Relaxed point defects in TeAg2O4 (Fd-3m)

Each is one defect in a periodic cell, named by the atoms that it adds and removes. Nearby atoms may have rearranged, and its site needn't be the most stable one. Unless it was free, the lattice is the bulk crystal's, which may come from another functional.

One O vacancy (Ag16O31Te8), relaxed in r2SCAN:
55
Lattice="0 0 9.3836 0 -9.3836 0 9.3836 0 0" pbc="T T T"
O 2.055 -9.381 0.003
O 0.003 -7.329 0.003
Ag 7 -7.156 0.04
Ag 2.228 -2.383 0.04
O 4.515 -6.959 0.064
O 2.425 -4.869 0.064
O 6.878 -4.649 0.227
O 4.735 -2.506 0.227
Te 1.173 -8.211 1.173
Te 5.853 -3.531 1.263
O 0.003 -9.381 2.055
Ag 7 -9.343 2.228
Ag 0.04 -2.383 2.228
O 6.942 -2.442 2.278
O 4.515 -9.32 2.425
Ag 4.685 -6.935 2.449
O 0.064 -4.869 2.425
Ag 2.449 -4.699 2.449
O 4.833 -4.551 2.422
O 7.229 -6.901 2.483
O 2.483 -2.155 2.483
Te 8.337 -5.867 3.516
Te 3.516 -1.047 3.516
O 2.425 -9.32 4.515
O 0.064 -6.959 4.515
Ag 9.306 -0.077 4.519
O 7.341 -4.776 4.607
Ag 7.118 -2.266 4.648
O 4.607 -2.042 4.607
O 6.878 -9.156 4.735
Ag 2.449 -6.935 4.685
O 0.227 -2.506 4.735
O 4.833 -6.962 4.833
O 2.422 -4.551 4.833
Ag 4.916 -4.468 4.916
Te 5.853 -8.12 5.853
Te 1.263 -3.531 5.853
O 4.735 -9.156 6.878
O 6.942 -7.106 6.942
O 0.227 -4.649 6.878
O 2.278 -2.442 6.942
Ag 2.228 -9.343 7
Ag 0.04 -7.156 7
O 7.045 -2.339 7.045
O 9.142 -0.241 6.988
Ag 7.118 -4.736 7.118
Ag 4.648 -2.266 7.118
O 2.483 -6.901 7.229
O 4.607 -4.776 7.341
Te 8.115 -1.269 8.115
Te 3.516 -5.867 8.337
O 9.142 -2.396 9.142
O 6.988 -0.241 9.142
Ag 9.306 -4.865 9.306
Ag 4.519 -0.077 9.306
